Relaxed surfaces of PdNiS3 (P21/m)

Miller indices refer to the conventional cell with roughly a = 5.5 Å, b = 5.6 Å, c = 6.3 Å, beta = 97.0°. A slab's termination, or an adsorbate's site, needn't be the most stable one. Unless it was free, the lattice is the bulk crystal's, which may come from another functional.

A (001) slab (4 Ni, 4 Pd and 12 S atoms), relaxed in r2SCAN+rVV10:
20
Lattice="5.484 0 0 0 5.6568 0 0 0 24.0345" pbc="T T F"
S 0.818 0.37 7.13
S 0.818 2.458 7.13
S 3.316 4.243 7.647
Ni 2.08 2.831 8.875
Pd 4.821 2.829 8.88
Ni 2.08 5.654 8.875
Pd 4.821 5.656 8.88
S 0.851 1.414 10.101
S 3.335 3.196 10.625
S 3.335 5.289 10.625
S 0.146 0.368 13.409
S 0.146 2.46 13.409
S 2.63 4.243 13.934
Ni 1.401 0.003 15.16
Pd 4.144 0.001 15.154
Ni 1.401 2.825 15.16
Pd 4.144 2.827 15.154
S 0.164 1.414 16.388
S 2.663 3.198 16.905
S 2.663 5.287 16.905
